Relaxed structures: Fm-3m Ir(110) on C2/m Zn2V2O7(021)

4 cells of Ir(110) on 1 of Zn2V2O7(021), with [1-11] along [100]; the film is strained by +2.7% and −3.0% in the plane and +0.1% along its normal. The learned potential PET-MAD placed the film on the substrate, for up to three pairs of terminations. DFT then relaxed up to 6 Å on each side of the interface, with the rest of the substrate held and the rest of the film rigid, and the same atoms of each slab alone.

The interface (36 Ir, 42 O, 12 V and 12 Zn atoms), relaxed in r2SCAN+rVV10:
102
Lattice="6.4481 0 0 -2.0215 6.4144 0 0 0 44.8" pbc="T T F"
O 3.028 5.713 6.936
O 0.895 4.731 8.331
O 1.679 0.934 8.382
V 2.855 5.232 8.421
Zn 1.151 2.752 8.746
O 2.959 3.383 8.698
O 4.648 5.158 8.98
V -0.269 5.83 9.083
Zn 4.196 2.13 9.296
O 4.431 0.213 9.448
O -0.398 2.641 9.902
O 0.046 5.936 10.782
O 3.971 2.116 11.357
Zn 3.96 0.007 11.463
V -0.273 2.527 11.647
O 1.443 2.941 11.825
O 3.246 4.928 11.842
O -0.305 0.972 12.219
V 3.08 3.301 12.294
Zn -1.149 5.775 12.361
O -0.956 3.747 12.686
O 2.841 0.041 13.15
O 3.224 3.057 13.963
O -1.353 5.757 14.435
Zn 5.245 3.712 14.745
V 0.944 6.202 14.826
O 0 2.147 14.999
O 4.644 0.153 15.146
O 0.819 4.573 15.294
V -0.125 0.518 15.467
Zn 2.021 3.008 15.548
O 2.172 0.963 15.858
O 4.043 3.663 16.33
O 0 0.264 17.143
O 1.871 2.964 17.615
Zn 2.021 0.92 17.925
V 4.168 3.409 18.006
O 1.202 5.769 18.179
O -0.601 3.775 18.327
O 4.043 1.78 18.474
V 1.077 4.14 18.647
Zn 5.245 0.215 18.728
O 3.375 4.585 19.038
O 0.819 0.87 19.51
O 1.202 3.886 20.323
O 5.062 0.129 20.868
Zn 3.18 4.395 21.038
V 0.889 0.426 21.129
O -1.327 5.169 21.162
O 4.268 2.695 21.474
Zn -0.255 3.503 21.575
O 2.561 0.58 21.708
V 4.197 1.091 22.033
O 0.201 1.639 22.253
O 2.443 4.439 22.82
O -0.513 4.342 23.332
O 4.542 0.921 23.733
Zn 0.162 1.357 24.209
V 2.36 3.906 24.385
O 2.109 2.217 24.455
V -0.71 4.539 24.924
O 3.855 4.185 25.23
O 1.134 4.938 25.211
O -1.132 6.294 25.262
O -0.464 2.804 25.415
Zn 3.513 1.183 25.569
Ir 1.231 0.485 27.186
Ir 5.534 2.06 27.199
Ir 3.433 3.699 27.212
Ir 1.362 5.346 27.205
Ir 3.383 1.293 28.455
Ir 1.267 2.892 28.472
Ir -0.832 4.5 28.488
Ir 3.511 6.106 28.48
Ir 1.224 0.489 29.818
Ir 5.564 2.107 29.822
Ir 3.448 3.704 29.809
Ir 1.327 5.293 29.812
Ir 3.395 1.294 31.193
Ir 1.284 2.897 31.209
Ir -0.84 4.504 31.217
Ir 3.485 6.108 31.209
Ir 1.23 0.493 32.561
Ir 5.561 2.097 32.561
Ir 3.444 3.701 32.561
Ir 1.326 5.304 32.561
Ir 3.396 1.294 33.88
Ir 1.279 2.898 33.88
Ir -0.839 4.502 33.88
Ir 3.492 6.105 33.88
Ir 1.23 0.495 35.257
Ir 5.56 2.099 35.257
Ir 3.443 3.702 35.257
Ir 1.325 5.306 35.257
Ir 3.398 1.294 36.655
Ir 1.281 2.898 36.655
Ir -0.837 4.501 36.655
Ir 3.494 6.105 36.655
Ir 1.235 0.491 37.85
Ir 5.565 2.095 37.85
Ir 3.448 3.698 37.85
Ir 1.331 5.302 37.85

The slab of C2/m Zn2V2O7(021) alone (42 O, 12 V and 12 Zn atoms), relaxed in r2SCAN+rVV10:
66
Lattice="6.4481 0 0 -2.0215 6.4144 0 0 0 33.6" pbc="T T F"
O 3.028 5.713 7.003
O 1.679 0.934 8.448
O 0.895 4.731 8.398
V 2.855 5.232 8.487
Zn 1.151 2.752 8.812
O 2.959 3.383 8.765
O 4.648 5.158 9.047
V -0.269 5.83 9.149
Zn 4.196 2.13 9.363
O 4.431 0.213 9.514
O -0.398 2.641 9.968
O 0.046 5.936 10.849
O 3.971 2.116 11.423
Zn 3.96 0.007 11.529
V -0.273 2.527 11.714
O 1.443 2.941 11.891
O 3.246 4.928 11.908
O -0.305 0.972 12.285
V 3.08 3.301 12.361
Zn -1.149 5.775 12.427
O -0.956 3.747 12.752
O 2.841 0.041 13.216
O 3.224 3.057 14.029
O -1.353 5.757 14.502
Zn 5.245 3.712 14.812
V 0.944 6.202 14.892
O 0 2.147 15.065
O 4.644 0.153 15.213
O 0.819 4.573 15.36
V -0.125 0.518 15.533
Zn 2.021 3.008 15.614
O 2.172 0.963 15.924
O 4.043 3.663 16.396
O 0 0.264 17.21
O 1.871 2.964 17.682
Zn 2.021 0.92 17.992
V 4.168 3.409 18.073
O 1.202 5.769 18.245
O -0.601 3.775 18.393
O 4.043 1.78 18.541
V 1.077 4.14 18.714
Zn 5.245 0.215 18.794
O 3.375 4.585 19.104
O 0.819 0.87 19.576
O 1.202 3.886 20.39
O 4.995 0.182 20.85
V 0.975 0.633 21.247
Zn 3.183 4.568 21.174
O 4.359 2.962 21.32
O 2.603 0.999 21.719
O -1.221 5.419 21.705
V 4.33 1.403 21.894
Zn 0.083 3.918 22.063
O 0.067 1.808 22.179
O 1.982 4.414 22.743
O 4.451 1.287 23.641
O -0.369 3.726 24.085
Zn -0.147 1.802 24.251
V 2.29 4.508 24.442
O 3.826 5.172 24.546
Zn 2.893 1.164 24.788
O 1.079 0.539 24.855
O 2.348 2.98 25.13
V -0.828 5.108 25.114
O 1.133 5.614 25.196
O -1.005 4.624 26.599

The strained slab of Fm-3m Ir(110) alone (36 Ir atoms), relaxed in r2SCAN+rVV10:
36
Lattice="6.4481 0 0 -2.0215 6.4144 0 0 0 24" pbc="T T F"
Ir 1.226 0.512 6.706
Ir 5.556 2.115 6.706
Ir 3.439 3.719 6.706
Ir 1.321 5.323 6.706
Ir 3.391 1.313 7.901
Ir 1.274 2.917 7.901
Ir -0.844 4.521 7.901
Ir 3.487 6.124 7.901
Ir 1.226 0.512 9.307
Ir 5.556 2.116 9.307
Ir 3.439 3.719 9.307
Ir 1.321 5.323 9.307
Ir 3.39 1.314 10.663
Ir 1.273 2.918 10.663
Ir -0.845 4.521 10.663
Ir 3.486 6.125 10.663
Ir 1.224 0.512 12.007
Ir 5.555 2.116 12.007
Ir 3.438 3.719 12.007
Ir 1.32 5.323 12.007
Ir 3.39 1.313 13.326
Ir 1.273 2.917 13.326
Ir -0.845 4.52 13.326
Ir 3.486 6.124 13.326
Ir 1.224 0.514 14.702
Ir 5.554 2.118 14.702
Ir 3.437 3.721 14.702
Ir 1.319 5.325 14.702
Ir 3.392 1.313 16.101
Ir 1.275 2.916 16.101
Ir -0.843 4.52 16.101
Ir 3.488 6.124 16.101
Ir 1.229 0.51 17.296
Ir 5.559 2.114 17.296
Ir 3.442 3.717 17.296
Ir 1.325 5.321 17.296
